Relaxed surfaces of CoPd7Y8Sb8 (F-43m)

Miller indices refer to the conventional cell with roughly a = 13.0 Å. A slab's termination, or an adsorbate's site, needn't be the most stable one. Unless it was free, the lattice is the bulk crystal's, which may come from another functional.

A (100) slab (2 Co, 14 Pd, 16 Sb and 16 Y atoms), relaxed in r2SCAN+rVV10:
48
Lattice="9.2173 0 0 0 9.2173 0 0 0 28.3352" pbc="T T F"
Pd 6.916 2.329 8.015
Pd 2.301 6.888 8.015
Sb 4.562 2.306 9.232
Sb 4.655 6.912 9.232
Y 2.24 0.094 9.342
Sb 0.011 2.23 9.336
Y 2.296 4.478 9.299
Y 6.921 4.739 9.299
Sb 9.207 6.987 9.336
Y 6.977 9.123 9.342
Co 0 0 10.931
Pd 4.609 0 10.924
Pd 0 4.609 10.921
Pd 4.609 4.609 10.92
Sb 2.231 0.004 12.493
Y 4.614 2.293 12.53
Y 9.209 2.26 12.514
Sb 2.303 4.603 12.543
Sb 6.914 4.614 12.543
Y 4.603 6.925 12.53
Y 0.008 6.957 12.514
Sb 6.986 9.214 12.493
Pd 2.317 2.289 14.163
Pd 6.898 2.292 14.172
Pd 2.32 6.926 14.172
Pd 6.9 6.928 14.163
Y 2.316 0.005 15.805
Sb 9.212 2.305 15.792
Sb 4.612 2.377 15.842
Y 2.348 4.601 15.821
Y 6.869 4.617 15.821
Sb 4.605 6.84 15.842
Sb 0.006 6.912 15.792
Y 6.901 9.212 15.805
Pd 0 0 17.415
Pd 4.609 0 17.411
Pd 0 4.609 17.415
Co 4.609 4.609 17.404
Y 9.087 2.312 19.036
Y 4.703 2.368 18.993
Sb 2.378 4.619 19
Sb 6.839 4.598 19
Y 4.515 6.849 18.993
Y 0.13 6.905 19.036
Sb 6.914 0.047 19.104
Sb 2.303 9.171 19.104
Pd 2.279 2.308 20.32
Pd 6.938 6.91 20.32

A (100) slab (2 Co, 14 Pd, 16 Sb and 16 Y atoms), relaxed in r2SCAN+rVV10 with the first 24 atoms held:
48
Lattice="9.2173 0 0 0 9.2173 0 0 0 26.7119" pbc="T T F"
Co 0 0 10.909
Pd 4.609 0 10.924
Pd 0 4.609 10.894
Pd 4.609 4.609 10.909
Sb 2.227 0 12.483
Sb 6.99 0 12.483
Y 0 2.26 12.507
Y 4.609 2.296 12.544
Sb 2.302 4.609 12.54
Sb 6.916 4.609 12.54
Y 4.609 6.922 12.544
Y 0 6.957 12.507
Pd 2.315 2.294 14.168
Pd 6.902 2.294 14.168
Pd 2.315 6.923 14.168
Pd 6.902 6.923 14.168
Y 2.313 0 15.791
Y 6.904 0 15.791
Sb 0 2.307 15.795
Y 2.349 4.609 15.828
Y 6.869 4.609 15.828
Sb 0 6.91 15.795
Sb 4.609 2.382 15.852
Sb 4.609 6.836 15.852
Pd 2.275 2.304 7.892
Pd 6.942 2.304 7.892
Pd 2.275 6.913 7.892
Pd 6.942 6.913 7.892
Sb 4.609 2.301 9.176
Sb 4.609 6.916 9.176
Sb 0 2.224 9.293
Y 2.297 4.609 9.324
Y 6.92 4.609 9.324
Sb 0 6.993 9.293
Y 2.249 0 9.369
Y 6.968 0 9.369
Pd 0 0 17.384
Pd 4.609 0 17.398
Pd 0 4.609 17.42
Co 4.609 4.609 17.398
Y 0 2.291 19.037
Y 4.609 2.375 19
Sb 2.371 4.609 19.006
Sb 6.846 4.609 19.006
Y 4.609 6.843 19
Y 0 6.926 19.037
Sb 2.291 0 19.085
Sb 6.926 0 19.085

A (110) slab (3 Co, 21 Pd, 24 Sb and 24 Y atoms), relaxed in r2SCAN+rVV10 with the first 24 atoms held:
72
Lattice="9.2173 0 0 0 13.0352 0 0 0 26.899" pbc="T T F"
Sb 4.609 1.631 12.339
Pd 2.294 3.259 12.326
Pd 6.923 3.259 12.326
Y 0 4.882 12.327
Y 4.609 4.92 12.292
Sb 0 8.149 12.333
Sb 4.609 8.092 12.259
Pd 2.315 9.776 12.347
Pd 6.902 9.776 12.347
Y 4.609 11.4 12.345
Sb 0 1.575 12.413
Y 0 11.437 12.38
Co 0 0 14.64
Y 2.26 1.598 14.64
Y 6.957 1.598 14.64
Sb 2.307 4.886 14.64
Sb 6.91 4.886 14.64
Pd 0 6.518 14.64
Pd 4.609 6.532 14.64
Y 2.313 8.153 14.64
Y 6.904 8.153 14.64
Sb 2.227 11.461 14.64
Sb 6.99 11.461 14.64
Pd 4.609 13.02 14.64
Sb 0 1.607 7.61
Sb 4.609 1.599 7.62
Sb 0 8.13 7.603
Sb 4.609 8.093 7.747
Y 0 4.91 7.776
Y 4.609 4.975 7.824
Y 0 11.437 7.751
Y 4.609 11.427 7.758
Pd 2.298 3.257 7.873
Pd 6.919 3.257 7.873
Pd 2.294 9.767 7.873
Pd 6.923 9.767 7.873
Y 2.302 1.649 10.01
Y 6.916 1.649 10.01
Sb 2.381 4.96 10.018
Sb 6.836 4.96 10.018
Co 4.609 6.428 10.021
Pd 0 6.473 10.033
Y 2.35 8.114 10.021
Y 6.868 8.114 10.021
Sb 2.302 11.425 10.015
Sb 6.916 11.425 10.015
Pd 0 13.01 10.038
Pd 4.609 12.996 10.037
Sb 0 1.584 16.876
Pd 2.313 9.734 16.939
Pd 6.904 9.734 16.939
Y 0 11.43 16.921
Sb 4.609 1.646 16.964
Pd 2.284 3.213 16.959
Pd 6.933 3.213 16.959
Y 0 4.886 16.977
Y 4.609 4.908 16.963
Sb 4.609 8.095 16.992
Sb 0 8.161 17
Y 4.609 11.397 16.958
Co 4.609 6.421 18.971
Pd 0 6.475 19.138
Pd 0 13.019 19.108
Pd 4.609 13.021 19.113
Y 2.295 1.62 19.204
Y 6.922 1.62 19.204
Y 2.407 8.139 19.232
Y 6.811 8.139 19.232
Sb 2.402 4.96 19.319
Sb 6.816 4.96 19.319
Sb 2.311 11.373 19.371
Sb 6.906 11.373 19.371

A (310) slab (5 Co, 35 Pd, 40 Sb and 40 Y atoms), relaxed in r2SCAN+rVV10 with the first 48 atoms held:
120
Lattice="13.0352 0 0 0 20.6105 0 0 0 26.6388" pbc="T T F"
Y 4.92 0.04 11.748
Sb 8.092 0.069 11.733
Pd 3.259 5.148 11.782
Pd 9.776 5.157 11.753
Sb 1.575 10.236 11.802
Y 4.882 10.313 11.764
Sb 8.149 10.308 11.766
Y 11.437 10.266 11.787
Pd 3.259 15.444 11.763
Pd 9.776 15.472 11.772
Sb 1.631 20.608 11.769
Y 11.4 20.603 11.771
Sb 4.943 3.057 12.729
Y 1.635 3.095 12.806
Y 8.116 3.072 12.758
Sb 11.404 3.093 12.8
Co 0 8.244 12.798
Pd 6.518 8.244 12.798
Y 1.635 13.393 12.79
Y 8.116 13.417 12.838
Sb 11.404 13.396 12.795
Pd 6.532 18.549 12.798
Pd 13.02 18.549 12.798
Sb 4.943 13.431 12.867
Pd 3.259 1.045 13.833
Pd 9.776 1.016 13.824
Y 4.882 6.175 13.832
Sb 8.149 6.181 13.83
Y 11.437 6.223 13.809
Sb 1.575 6.252 13.794
Pd 3.259 11.34 13.814
Pd 9.776 11.331 13.843
Y 4.92 16.449 13.848
Sb 1.631 16.491 13.827
Y 11.4 16.496 13.825
Sb 8.092 16.419 13.863
Sb 11.461 9.24 14.79
Y 1.598 9.255 14.819
Pd 0.015 4.122 14.859
Pd 6.503 4.122 14.859
Sb 4.886 9.276 14.861
Y 8.153 9.279 14.867
Pd 0 14.427 14.859
Co 6.518 14.427 14.859
Y 1.598 19.6 14.899
Sb 4.886 19.579 14.856
Y 8.153 19.576 14.851
Sb 11.461 19.615 14.928
Pd 9.798 2.89 7.949
Sb 11.527 0.937 8.582
Sb 4.949 1.007 8.686
Y 8.003 1.031 8.796
Y 1.774 1.211 8.765
Pd 6.481 6.008 8.933
Pd 13.024 6.076 8.925
Co 12.989 16.282 9.13
Sb 1.674 4.118 9.637
Sb 8.18 14.421 9.626
Sb 1.595 14.455 9.629
Y 4.833 3.899 9.7
Sb 8.078 4.026 9.702
Y 11.399 14.486 9.732
Y 11.419 4.067 9.765
Y 5.109 14.672 9.834
Pd 9.819 19.629 9.817
Pd 3.267 19.668 9.827
Pd 3.223 9.199 9.946
Pd 9.756 9.192 9.939
Sb 4.867 7.207 10.652
Sb 11.449 7.264 10.74
Y 8.056 17.415 10.697
Y 1.6 17.48 10.738
Sb 11.384 17.497 10.666
Sb 4.873 17.553 10.686
Pd 0.036 2.036 10.769
Co 6.611 2.078 10.778
Y 1.564 7.206 10.837
Y 8.142 7.19 10.774
Pd 0.096 12.423 10.842
Pd 6.556 12.453 10.86
Pd 3.274 7.209 15.841
Pd 9.807 7.19 15.843
Sb 1.548 1.994 15.937
Y 4.872 2.042 15.914
Y 11.439 2.006 15.93
Sb 8.121 2.087 15.913
Y 11.418 12.373 15.869
Y 4.82 12.524 15.923
Sb 8.006 12.462 15.906
Pd 3.251 17.517 15.856
Pd 9.792 17.518 15.855
Sb 1.63 12.39 15.964
Pd 0.066 10.208 16.812
Pd 6.532 10.267 16.781
Co 0.052 20.574 16.849
Pd 6.539 20.586 16.849
Y 1.65 5.165 16.876
Y 1.643 15.428 16.914
Sb 4.881 15.465 16.883
Y 7.961 15.544 16.874
Sb 4.873 5.107 16.976
Sb 11.354 5.119 17.026
Y 8.07 5.254 16.98
Sb 11.457 15.5 16.986
Pd 9.731 13.565 17.632
Pd 3.275 2.939 17.848
Pd 9.781 2.994 17.838
Y 5.04 8.028 17.835
Y 11.388 8.229 17.855
Sb 1.568 18.481 17.885
Y 4.874 18.558 17.935
Y 11.458 18.598 17.917
Sb 8.192 8.281 17.991
Sb 8.135 18.485 17.969
Sb 1.809 8.327 18.075
Pd 0.056 6.368 18.696
Y 1.693 0.723 18.797
Y 8.312 0.755 18.85
Sb 11.539 0.924 18.908
Sb 4.979 0.92 19.021

A (210) slab (4 Co, 28 Pd, 32 Sb and 32 Y atoms), relaxed in r2SCAN+rVV10 with the first 32 atoms held:
96
Lattice="13.0352 0 0 -6.5176 14.5738 0 0 0 26.9524" pbc="T T F"
Y 1.598 10.944 11.336
Sb -1.575 10.955 11.367
Pd -0.015 1.457 12.022
Pd 6.532 1.457 12.022
Pd 3.259 8.738 12.035
Pd -3.259 8.751 12.009
Sb 4.943 6.534 12.677
Y 8.116 6.544 12.709
Sb -4.886 13.848 12.75
Y 4.882 13.853 12.748
Sb -1.631 6.559 12.754
Y 1.635 6.561 12.759
Y -1.598 13.803 12.765
Sb 1.575 13.772 12.775
Pd 3.259 4.385 13.486
Pd 9.776 4.359 13.473
Co 0 11.659 13.48
Pd 6.518 11.659 13.48
Sb 4.886 2.185 14.206
Y 8.153 2.183 14.2
Y -1.598 9.515 14.194
Sb 1.575 9.546 14.184
Y 4.882 9.465 14.211
Sb 8.149 9.47 14.209
Y 1.598 2.2 14.25
Sb 11.461 2.211 14.282
Pd 9.776 0.007 14.924
Pd 0.015 7.287 14.937
Pd 6.503 7.287 14.937
Pd -3.259 14.567 14.95
Sb -1.575 12.363 15.592
Y 1.598 12.374 15.624
Pd 9.792 7.079 7.939
Pd 0.034 14.399 7.871
Co 6.487 14.299 8.077
Sb 1.716 12.318 8.215
Sb -1.495 5.063 8.261
Sb -4.931 12.387 8.306
Sb 4.947 5.112 8.401
Y 4.895 12.449 8.421
Y 8.006 5.114 8.517
Y 1.778 5.325 8.501
Y -1.62 12.415 8.465
Pd 3.261 3.004 9.237
Pd 9.849 2.987 9.212
Pd 6.578 10.209 9.23
Pd 0.041 10.295 9.225
Sb 4.852 0.787 9.742
Y 1.608 0.682 9.827
Sb 11.413 0.727 9.766
Y 4.857 7.854 9.8
Sb 8.05 7.953 9.825
Sb 1.639 8.06 9.792
Y 8.157 0.678 9.87
Y -1.599 7.998 9.875
Pd 0.026 5.825 10.593
Co 6.587 5.843 10.617
Pd -3.22 13.103 10.588
Pd 3.271 13.118 10.606
Sb 1.603 3.634 11.274
Y 4.918 3.695 11.267
Sb 8.084 3.686 11.274
Y 11.395 3.664 11.282
Y -4.883 10.928 11.283
Sb 4.866 10.886 11.267
Y -1.62 5.062 15.693
Sb 1.537 5.067 15.689
Y 4.851 5.095 15.684
Sb 8.106 5.136 15.691
Y -4.878 12.384 15.687
Sb 4.867 12.427 15.696
Co 0.054 2.894 16.336
Pd -3.224 10.21 16.342
Pd 3.274 10.194 16.33
Pd 6.532 2.932 16.359
Y 4.916 0.74 17.088
Sb 1.516 0.788 17.127
Sb 8.145 0.695 17.163
Y 11.358 0.887 17.168
Sb -1.667 7.986 17.17
Sb 4.844 7.983 17.166
Y 1.54 8.119 17.172
Y 8.062 8.132 17.186
Pd 3.248 5.772 17.727
Pd 9.746 5.799 17.719
Pd 0.044 13.014 17.725
Pd 6.551 13.082 17.732
Y 8.287 3.441 18.443
Y 1.464 3.622 18.436
Y -1.464 10.74 18.433
Y 5.027 10.74 18.435
Sb -1.597 3.651 18.544
Sb 1.743 10.915 18.645
Sb -4.795 10.951 18.629
Sb 4.994 3.694 18.675
Pd 3.259 1.666 19.011
